Relaxed structures from a DFT study of these cases:
- tetrakis(dimethylamido)hafnium adsorbed on a full inhibitor layer of 2,2,6,6-tetramethyl-3,5-heptanedione (enol) (bound by Hthd + OH* → C11H19O2* + H2O; 1.4 per nm²) on amorphous SiO2 with 4.1 OH per nm²
- the reaction O-H* + Hf(NMe2)4 → O-Hf(NMe2)3* + HNMe2 (Hf(NMe2)4 = tetrakis(dimethylamido)hafnium) at a full inhibitor layer of 2,2,6,6-tetramethyl-3,5-heptanedione (enol) (bound by Hthd + OH* → C11H19O2* + H2O; 1.4 per nm²) on amorphous SiO2 with 4.1 OH per nm²
- the reaction [C11H19O2]* + Hf(NMe2)4 → NMe2* + [C11H19O2]Hf(NMe2)3 (Hf(NMe2)4 = tetrakis(dimethylamido)hafnium) at a full inhibitor layer of 2,2,6,6-tetramethyl-3,5-heptanedione (enol) (bound by Hthd + OH* → C11H19O2* + H2O; 1.4 per nm²) on amorphous SiO2 with 4.1 OH per nm²
- tetrakis(dimethylamido)hafnium adsorbed on a full inhibitor layer of 2,2,6,6-tetramethyl-3,5-heptanedione (enol) (bound by Hthd + OH* → C11H19O2* + H2O; 1.4 per nm²), less one molecule per cell, on amorphous SiO2 with 4.1 OH per nm²
- the reaction O-H* + Hf(NMe2)4 → O-Hf(NMe2)3* + HNMe2 (Hf(NMe2)4 = tetrakis(dimethylamido)hafnium) at a full inhibitor layer of 2,2,6,6-tetramethyl-3,5-heptanedione (enol) (bound by Hthd + OH* → C11H19O2* + H2O; 1.4 per nm²), less one molecule per cell, on amorphous SiO2 with 4.1 OH per nm²
- the reaction [C11H19O2]* + Hf(NMe2)4 → NMe2* + [C11H19O2]Hf(NMe2)3* (Hf(NMe2)4 = tetrakis(dimethylamido)hafnium) at a full inhibitor layer of 2,2,6,6-tetramethyl-3,5-heptanedione (enol) (bound by Hthd + OH* → C11H19O2* + H2O; 1.4 per nm²), less one molecule per cell, on amorphous SiO2 with 4.1 OH per nm²

They can include metastable forms and reference structures, such as a clean host or a free molecule. Learned potentials proposed many of the starting structures, and made any amorphous part.

A slab (C11H30O61Si29), relaxed in r2SCAN+rVV10 with the first 34 atoms held:
131
Lattice="12.0481 0 0 -0.1842 12.0409 0 0 0 27.5" pbc="T T F"
H 6.495 8.504 6
H 1.397 2.37 6.221
H 5.891 4.253 6.189
H 11.44 11.547 6.235
O 0.269 11.591 6.618
O 0.771 2.226 6.933
O 8.161 3.645 7.092
H 10.633 4.226 7.212
Si 6.606 3.958 7.436
Si 6.571 8.685 7.449
Si 0.771 0.764 7.654
O 7.192 10.182 7.743
H 2.94 4.14 7.884
Si 9.444 3.98 8.027
O 5.941 2.668 8.148
O 7.549 7.546 8.092
O 5.076 8.57 8.086
O 2.237 0.405 8.21
O 6.488 5.182 8.481
O 9.145 0.083 8.704
O 11.695 0.874 8.784
O 9.067 5.368 8.81
O 3.884 10.753 8.875
O 9.703 2.679 8.951
Si 7.654 6.183 8.968
Si 7.948 10.878 9
Si 3.326 0.06 9.347
Si 10.2 1.178 9.301
Si 4.285 9.267 9.312
O 8.806 9.659 9.647
O 2.968 8.441 9.835
O 6.863 11.426 10.101
O 5.329 9.28 10.562
O 2.308 11.819 10.685
Si 2.977 4.282 9.337
O 2.979 5.88 9.464
O 4.479 1.16 9.666
Si 5.361 2.522 9.676
O 4.35 3.733 9.989
O 1.759 3.591 10.171
O 7.322 6.461 10.523
Si 2.856 7.017 10.572
O 6.506 2.665 10.845
O 10.285 1.037 10.898
Si 9.246 9.509 11.2
O 1.422 6.793 11.302
O 10.745 10.009 11.445
O 4.159 7.012 11.554
O 11.722 3.13 11.663
Si 1.282 3.27 11.694
O 9.033 8.001 11.71
Si 7.101 11.456 11.713
O 9.038 3.12 11.831
Si 7.678 7.142 11.934
Si 4.963 8.396 11.904
Si 10.415 2.228 12.002
Si 2.043 0.283 12.145
O 7.81 0.863 12.137
Si 7.575 2.449 12.06
O 8.263 10.423 12.088
O 2.029 1.915 12.229
O 0.36 11.817 12.361
O 6.419 8.027 12.486
O 1.659 4.55 12.658
Si 1.16 6.103 12.747
O 5.879 11.136 12.732
O 3.921 9.206 12.836
Si 11.49 10.567 12.765
O 7.989 6.085 13.098
O 0.341 9.3 13.238
O 11.684 6.143 13.326
O 2.781 11.601 13.278
O 10.585 1.603 13.445
O 7.14 2.825 13.604
O 1.946 7.112 13.767
O 10.484 11.128 13.902
Si 3.361 10.233 13.951
Si 1.16 8.44 14.336
Si 5.961 11.204 14.377
H 7.605 4.332 14.614
Si 10.268 0.505 14.662
Si 8.179 6.373 14.695
O 6.178 0.695 14.844
O 8.727 0.993 14.911
H 2.467 1.515 14.908
Si 7.337 1.811 14.915
Si 11.249 6.5 14.874
O 2.27 9.473 14.896
O 4.576 10.601 14.933
H 1.212 2.748 15.042
O 9.698 6.875 14.963
O 7.168 10.29 14.961
H 7.199 8.382 15.147
O 7.915 4.908 15.337
O 7.154 7.43 15.33
H 7.97 10.699 15.321
O 0.066 7.817 15.364
O 11.508 1.197 15.605
C 2.001 2.229 15.587
H 2.768 2.949 15.881
H 0.328 4.824 15.854
O 11.513 5.244 15.864
O 9.707 11.377 16.171
O 7.106 2.606 16.289
H 7.437 3.514 16.354
C 0.274 0.653 16.474
H 9.168 8.623 16.655
C 1.456 1.527 16.836
H 2.733 11.949 16.872
C 10.553 10.961 17.023
C 11.854 11.501 17.094
H 0.072 3.134 17.377
H 8.027 9.784 17.352
C 2.58 0.734 17.503
C 8.896 9.162 17.562
H 3.433 1.394 17.667
H 11.619 8.494 17.699
C 0.904 2.582 17.818
H 0.512 11.096 17.796
H 1.7 3.285 18.073
C 10.073 9.984 18.082
H 8.605 8.428 18.315
H 2.282 0.334 18.474
C 11.192 9.042 18.54
H 0.552 2.114 18.739
H 8.828 11.55 18.962
H -0.054 9.568 19.059
H 10.774 8.319 19.242
C 9.611 10.855 19.269
H 10.441 11.426 19.688
H 9.21 10.205 20.05

A slab (C19H54HfN4O61Si29), relaxed in r2SCAN+rVV10 with the first 34 atoms held:
168
Lattice="12.0481 0 0 -0.1842 12.0409 0 0 0 30" pbc="T T F"
H 6.495 8.504 6
H 1.397 2.37 6.221
H 5.891 4.253 6.189
H 11.44 11.547 6.236
O 0.269 11.591 6.618
O 0.771 2.226 6.933
O 8.161 3.645 7.092
H 10.633 4.226 7.212
Si 6.606 3.958 7.436
Si 6.571 8.685 7.449
Si 0.771 0.764 7.654
O 7.192 10.182 7.744
H 2.94 4.14 7.884
Si 9.444 3.98 8.027
O 5.941 2.668 8.148
O 7.549 7.546 8.092
O 5.076 8.57 8.086
O 2.237 0.405 8.21
O 6.488 5.182 8.481
O 9.145 0.083 8.704
O 11.695 0.874 8.784
O 9.067 5.368 8.81
O 3.884 10.753 8.875
O 9.703 2.679 8.951
Si 7.654 6.183 8.968
Si 7.948 10.878 9.001
Si 3.326 0.06 9.346
Si 10.2 1.178 9.301
Si 4.285 9.267 9.312
O 8.806 9.659 9.647
O 2.968 8.441 9.835
O 6.863 11.426 10.101
O 5.329 9.28 10.562
O 2.308 11.819 10.685
Si 2.999 4.286 9.335
O 2.973 5.884 9.455
O 4.479 1.164 9.669
Si 5.37 2.521 9.673
O 4.379 3.748 9.99
O 1.798 3.583 10.174
O 7.347 6.451 10.529
Si 2.838 7.014 10.57
O 6.554 2.663 10.808
O 10.318 1.057 10.91
Si 9.221 9.535 11.214
O 1.399 6.783 11.294
O 4.152 6.992 11.542
O 10.656 10.163 11.5
O 11.763 3.147 11.628
Si 1.324 3.276 11.699
O 9.067 8.009 11.703
Si 7.068 11.454 11.703
O 9.091 3.091 11.908
Si 7.716 7.143 11.93
Si 4.974 8.365 11.886
Si 10.497 2.224 12.035
Si 7.616 2.415 12.015
O 7.874 0.837 12.068
O 8.145 10.344 12.104
Si 2.045 0.29 12.15
O 2.073 1.926 12.241
O 0.346 11.895 12.409
O 6.427 7.988 12.474
O 1.671 4.565 12.658
Si 1.115 6.096 12.745
O 5.81 11.242 12.699
O 3.947 9.18 12.82
Si 11.384 10.716 12.846
O 8.057 6.101 13.102
O 0.263 9.419 13.21
O 2.813 11.58 13.239
O 11.639 6.095 13.346
O 10.806 1.682 13.512
O 7.096 2.744 13.544
O 1.847 7.159 13.747
Si 3.366 10.209 13.917
O 10.37 11.277 13.969
Si 1.067 8.511 14.262
Si 5.929 11.199 14.341
H 7.037 4.538 14.519
H 9.218 3.367 14.594
H 8.068 10.687 14.619
O 8.68 0.759 14.733
H 10.902 3.791 14.733
Si 8.142 6.363 14.711
Si 10.347 0.78 14.836
Si 7.375 1.703 14.8
O 2.25 9.455 14.821
O 7.201 10.299 14.817
O 6.141 0.674 14.886
Si 11.299 6.489 14.915
O 4.586 10.541 14.92
H 7.376 8.539 15.037
O 9.71 6.478 15.121
C 10.027 3.481 15.31
O 7.387 5.025 15.283
O 7.334 7.605 15.306
O -0.084 7.951 15.27
H 1.635 11.749 15.348
O -0.016 5.464 15.948
O 11.506 0.092 15.97
H 9.757 4.266 16.01
N 10.297 2.244 16.053
H 7.435 3.574 16.083
H 0.366 2.571 16.22
O 7.354 2.588 16.17
H 1.96 1.067 16.439
H 0.717 5.855 16.428
C 1.897 12.026 16.363
H 2.947 11.792 16.537
C 11.511 2.527 16.843
H 1.01 9.158 16.936
C 11.595 11.387 16.986
H 5.623 1.272 17.181
H 6.808 9.875 17.184
H 11.411 3.501 17.319
C 1.024 11.318 17.397
O 9.04 0.109 17.517
H 8.847 8.31 17.531
H 11.655 1.785 17.622
H 2.525 9.774 17.603
H 7.046 5.792 17.749
H 9.528 5.93 17.676
C 1.438 9.852 17.651
C 10.644 10.667 17.704
C 9.295 11.013 17.883
Hf 8.593 2.174 18.099
C 5.497 1.472 18.241
H 6.289 4.25 18.184
C 6.927 10.256 18.198
H 6.625 11.301 18.226
H 4.797 2.32 18.344
N 8.394 4.232 18.267
H 11.022 9.851 18.301
C 7.122 4.917 18.41
H 10.435 4.675 18.537
C 9.469 5.177 18.476
C 8.78 8.628 18.573
H 1.122 9.537 18.647
C 1.435 0 18.74
H 4.993 0.6 18.687
H 1.221 1.066 18.681
C 8.371 10.096 18.681
N 6.754 1.735 18.91
H 6.269 9.683 18.855
H 2.307 11.928 18.997
H 8.023 8.007 19.059
H 9.731 8.417 19.065
H 10.878 0.446 19.42
H 6.987 5.285 19.442
H 9.332 5.734 19.417
H 0.656 11.604 19.542
N 9.741 2.17 19.811
C 8.454 10.556 20.149
C 10.757 1.215 20.179
H 8.157 11.603 20.245
H 11.732 1.705 20.323
C 6.502 1.839 20.335
H 9.463 10.439 20.548
H 5.827 2.68 20.565
H 6.012 0.927 20.715
H 8.837 3.864 20.675
H 7.775 9.946 20.749
H 7.423 1.979 20.895
C 9.635 3.152 20.874
H 10.576 3.71 21.002
H 10.515 0.71 21.128
H 9.427 2.663 21.838
